Relaxed structures: Al0.1875Ga0.8125Sb/Al0.8125Ga0.1875Sb on GaSb(001)

Each layer is strained to the substrate's lattice, and an alloy is one quasirandom cell.

A superlattice of the two layers (Al23Ga25Sb48), relaxed in r2SCAN:
96
Lattice="8.6394 0 0 0 8.6394 0 0 0 36.9958" pbc="T T T"
Ga 4.323 4.322 0.754
Ga 8.637 4.322 0.756
Ga 4.322 8.637 0.756
Al 8.637 8.638 0.756
Sb 6.469 0 2.296
Sb 2.164 4.323 2.284
Sb 6.476 4.32 2.288
Sb 2.17 8.637 2.291
Ga 2.17 2.162 3.817
Ga 6.471 2.163 3.82
Ga 2.17 6.477 3.82
Ga 6.471 6.477 3.821
Sb 0.001 2.16 5.34
Sb 0 6.48 5.342
Sb 4.32 2.162 5.362
Sb 4.32 6.478 5.363
Al 0.001 0.001 6.888
Ga 4.32 0.001 6.894
Al 0.001 4.32 6.887
Ga 4.32 4.32 6.893
Sb 2.168 0 8.433
Sb 6.472 0.001 8.433
Sb 2.17 4.32 8.429
Sb 6.47 4.32 8.429
Ga 2.17 2.163 9.963
Ga 6.471 2.163 9.963
Ga 2.17 6.477 9.963
Ga 6.471 6.477 9.963
Sb 0 2.167 11.484
Sb 4.32 2.16 11.501
Sb 0.001 6.474 11.484
Sb 4.32 6.48 11.502
Al 0 0.001 13.028
Ga 4.32 0.001 13.031
Ga 0 4.32 13.02
Ga 4.32 4.32 13.028
Sb 2.17 0.001 14.569
Sb 6.47 0.001 14.568
Sb 2.16 4.319 14.556
Sb 6.48 4.32 14.555
Ga 2.166 2.166 16.096
Ga 6.473 2.166 16.092
Ga 2.167 6.474 16.092
Ga 6.473 6.474 16.091
Sb 4.323 2.17 17.636
Sb 8.637 2.159 17.622
Sb 0 6.481 17.617
Sb 4.32 6.47 17.631
Ga 4.323 4.323 19.176
Al 8.638 4.323 19.167
Al 4.322 8.637 19.176
Al 8.637 8.637 19.173
Sb 2.161 0 20.723
Sb 2.165 4.319 20.712
Sb 6.475 4.325 20.72
Sb 6.478 8.632 20.732
Al 2.164 2.165 22.27
Al 6.475 2.163 22.274
Al 2.163 6.474 22.267
Ga 6.473 6.473 22.271
Sb 0 2.161 23.817
Sb 4.319 2.166 23.829
Sb 4.325 6.473 23.821
Sb 8.632 6.478 23.809
Ga 4.321 4.322 25.369
Al 8.636 4.321 25.364
Al 4.323 8.638 25.371
Al 8.636 8.637 25.367
Sb 6.478 0 26.924
Sb 2.165 4.321 26.91
Sb 6.473 4.319 26.914
Sb 2.161 8.637 26.92
Al 2.164 2.164 28.47
Al 6.475 2.164 28.471
Al 2.164 6.475 28.47
Al 6.475 6.475 28.47
Sb 4.321 2.164 30.03
Sb 8.637 2.161 30.02
Sb 0 6.478 30.016
Sb 4.32 6.474 30.027
Ga 4.322 4.322 31.57
Al 8.638 4.323 31.57
Al 4.321 8.636 31.578
Al 8.637 8.636 31.572
Sb 2.159 0 33.123
Sb 2.168 4.319 33.11
Sb 6.471 4.325 33.118
Sb 6.48 8.632 33.131
Al 2.164 2.165 34.668
Al 6.475 2.164 34.671
Al 2.163 6.474 34.665
Ga 6.474 6.472 34.67
Sb 0 2.169 36.213
Sb 4.319 2.16 36.222
Sb 4.325 6.479 36.215
Sb 8.632 6.471 36.205
